Relaxed structures from a DFT study of O at the Σ9 (111)/(-1-15)[1-10] asymmetric tilt grain boundary in fcc Cu

They can include metastable forms and reference structures, such as a clean host or a free molecule. Learned potentials proposed many of the starting structures, and made any amorphous part.

A bicrystal and its third vector (Cu72), relaxed in r2SCAN:
72
Lattice="2.5284 0 0 0 13.1378 0.0132 0 6.1719 25.0309" pbc="T T T"
Cu 1.896 10.556 0.319
Cu 0.632 3.907 0.616
Cu 0.632 8.403 0.716
Cu 0.632 12.75 0.743
Cu 1.896 1.796 0.83
Cu 1.896 6.121 0.781
Cu 0.632 9.901 2.623
Cu 1.896 12.032 2.739
Cu 0.632 1.084 2.831
Cu 1.896 3.294 2.79
Cu 0.632 5.444 2.806
Cu 1.896 7.668 2.759
Cu 1.896 9.154 4.742
Cu 0.632 6.941 4.815
Cu 0.632 11.321 4.781
Cu 1.896 13.507 4.843
Cu 0.632 2.564 4.864
Cu 1.896 4.74 4.881
Cu 0.632 8.421 6.824
Cu 1.896 10.597 6.841
Cu 1.896 1.84 6.924
Cu 1.896 6.22 6.89
Cu 0.632 12.792 6.862
Cu 0.632 4.007 6.963
Cu 0.632 5.494 8.946
Cu 1.896 7.717 8.899
Cu 0.632 9.867 8.915
Cu 1.896 12.077 8.874
Cu 0.632 14.267 8.965
Cu 1.896 3.26 9.082
Cu 0.632 7.04 10.924
Cu 0.632 11.365 10.875
Cu 1.896 4.758 10.988
Cu 1.896 13.549 10.962
Cu 1.896 9.255 11.089
Cu 0.632 15.743 11.385
Cu 0.632 5.586 12.885
Cu 1.896 11.901 12.866
Cu 1.896 7.759 12.997
Cu 1.896 14.397 13.209
Cu 0.632 9.886 13.522
Cu 1.896 3.642 13.691
Cu 0.632 12.791 14.713
Cu 1.896 6.151 14.859
Cu 1.896 8.55 15.302
Cu 0.632 15.176 15.252
Cu 1.896 10.938 15.737
Cu 0.632 4.369 15.919
Cu 1.896 13.479 16.702
Cu 0.632 6.927 16.814
Cu 0.632 9.325 17.331
Cu 1.896 15.872 17.341
Cu 0.632 11.696 17.873
Cu 1.896 5.155 17.984
Cu 0.632 14.204 18.745
Cu 1.896 7.662 18.856
Cu 1.896 10.034 19.398
Cu 0.632 16.624 19.389
Cu 1.896 12.432 19.916
Cu 0.632 5.879 20.027
Cu 1.896 14.99 20.811
Cu 0.632 8.42 20.993
Cu 0.632 10.808 21.428
Cu 1.896 17.32 21.478
Cu 0.632 13.208 21.871
Cu 1.896 6.568 22.016
Cu 0.632 15.716 23.038
Cu 1.896 9.472 23.208
Cu 0.632 18.099 23.521
Cu 0.632 11.599 23.733
Cu 1.896 13.772 23.844
Cu 0.632 7.457 23.864
